Relaxed point defects in CsLaCdTe3 (Cmcm)

Each is one defect in a periodic cell, named by the atoms that it adds and removes. Nearby atoms may have rearranged, and its site needn't be the most stable one. Unless it was free, the lattice is the bulk crystal's, which may come from another functional.

Cd in place of one Te atom (Cd9Cs8La8Te23, charge -1, atomic moments summing to 0.4 μB), relaxed in r2SCAN+rVV10:
48
Lattice="-6.9918 8.3031 0 -11.653 -8.3031 0 2.3306 8.3031 12.1959" pbc="T T T"
La -13.988 -0.031 0.024
La -4.653 -0.023 0.023
La -6.994 8.224 0.183
Te -7.007 -2.162 0.644
Te -16.267 -2.17 0.688
Te -11.633 -2.172 0.659
Te -9.381 6.126 0.687
Cs -9.23 -4.205 3.05
Cd -7.01 -0.672 3.043
Te -13.918 1.047 3.049
Te -9.323 1.057 3.046
Te -4.734 1.066 3.039
Cs -11.651 4.096 3.047
Cs -2.417 4.133 3.05
Cd -9.181 7.832 3.039
Cd -7.015 9.652 3.045
Cd -11.63 -0.683 3.053
Cs -7.004 4.134 3.051
Cd -4.835 7.844 3.056
Te -11.622 -2.181 5.44
Te -13.991 6.148 5.448
Te -9.384 6.13 5.4
Te -4.615 6.131 5.414
La -6.994 8.229 5.911
La -9.329 -0.02 6.137
La -11.644 8.289 6.066
La -2.333 8.267 6.07
Te -2.307 2.13 6.698
Te -4.687 10.421 6.695
Te -11.66 2.127 6.794
Te -7.006 2.129 6.789
Te -6.99 7.228 9.042
Cs -4.659 4.196 9.108
Te -11.652 7.235 9.141
Te -2.328 7.23 9.146
Cd -9.311 8.963 9.096
Cd -4.665 8.963 9.097
Cs -6.991 12.504 9.111
Te -9.319 -1.071 9.248
Cd -11.647 0.66 9.195
Cd -6.998 0.662 9.192
Cs -13.978 4.196 9.182
Cs -9.328 4.203 9.175
Te -9.316 10.432 11.497
Te -4.666 10.428 11.501
Te -7.01 2.125 11.594
Te 0.039 10.419 11.599
La -6.993 8.283 12.153

Cd in place of one Te atom (Cd9Cs8La8Te23, charge -3, atomic moments summing to 0.4 μB), relaxed in r2SCAN+rVV10:
48
Lattice="-6.9918 8.3031 0 -11.653 -8.3031 0 2.3306 8.3031 12.1959" pbc="T T T"
La -14.036 -0.046 0.031
La -4.604 -0.044 0.031
La -6.999 8.296 0.313
Te -16.258 -2.218 0.597
Te -9.4 6.071 0.62
Te -11.634 -2.146 0.671
Te -7.007 -2.149 0.65
Cs -9.242 -4.193 3.04
Cd -6.971 -0.62 3.038
Te -14.003 1.007 3.05
Te -4.638 1.021 3.044
Te -9.316 1.077 3.048
Cs -6.96 4.129 3.049
Cd -5.082 7.747 3.04
Cd -7.021 9.89 3.049
Cd -11.658 -0.625 3.056
Cs -11.665 4.085 3.051
Cs -2.428 4.159 3.057
Cd -8.917 7.714 3.057
Te -11.622 -2.157 5.433
Te -13.992 6.158 5.429
Te -9.398 6.053 5.485
Te -4.6 6.101 5.488
La -7.002 8.294 5.782
La -11.595 8.258 6.057
La -2.375 8.255 6.07
La -9.332 -0.013 6.151
Te -2.341 2.138 6.745
Te -4.669 10.437 6.726
Te -11.678 2.128 6.779
Te -6.985 2.113 6.756
Cs -9.308 4.194 9.142
Cs -4.677 4.198 9.088
Te -11.653 7.195 9.143
Te -2.327 7.201 9.148
Te -6.992 7.253 9.074
Cd -9.334 8.952 9.11
Cd -4.648 8.961 9.101
Cs -6.977 12.496 9.13
Te -9.324 -1.046 9.216
Cd -11.665 0.664 9.193
Cd -6.982 0.651 9.175
Cs -13.997 4.194 9.211
Te -6.981 2.143 11.539
Te -9.342 10.43 11.516
Te -4.644 10.413 11.525
Te 0.017 10.437 11.571
La -6.996 8.294 12.138

Cd in place of one Cs atom (Cd9Cs7La8Te24, charge +1), loosely relaxed in r2SCAN+rVV10:
48
Lattice="-6.9918 8.3031 0 -11.653 -8.3031 0 2.3306 8.3031 12.1959" pbc="T T T"
La -13.961 -0.103 0.008
La -9.351 -0.044 0.011
Te -11.591 -2.245 0.659
Te -4.67 6.046 0.651
Te -9.503 6.111 0.821
Te -6.811 -2.181 0.888
Cd -11.652 -0.763 3.049
Te -13.941 0.993 3.045
Te -9.516 1.195 3.038
Te -4.679 1.165 3.042
Cs -7.092 4.08 3.023
Cs -2.257 4.055 3.048
Cd -11.703 5.98 3.049
Cd -4.572 7.525 3.043
Cd -9.212 7.879 3.03
Te -6.858 9.37 3.047
Cs -9.19 -4.271 3.071
Cd -7.192 -0.356 3.061
Te -9.541 6.083 5.215
Te -13.843 6.149 5.256
Te -11.595 -2.236 5.442
Te -4.671 6.03 5.427
La -9.362 -0.02 6.083
La -4.674 0.104 6.137
La -6.974 8.182 6.084
La -2.321 8.199 6.083
Te -2.259 2.083 6.749
Te -4.686 10.336 6.723
Te -11.671 2.073 6.761
Te -7.052 2.138 6.785
Te -9.314 -1.153 9.133
Cd -11.64 0.601 9.139
Cs -13.971 4.131 9.111
Te -11.652 7.181 9.107
Cd -4.672 8.892 9.124
Cs -7.003 12.451 9.094
Cd -6.997 0.606 9.158
Cs -9.34 4.144 9.194
Cs -4.631 4.118 9.169
Te -6.981 7.124 9.155
Te -2.332 7.173 9.179
Cd -9.298 8.895 9.151
Te -11.58 2.096 11.539
Te -9.304 10.364 11.53
Te -4.717 10.417 11.499
Te -6.983 2.046 11.564
La -2.326 8.406 12.146
La -4.634 16.507 12.194
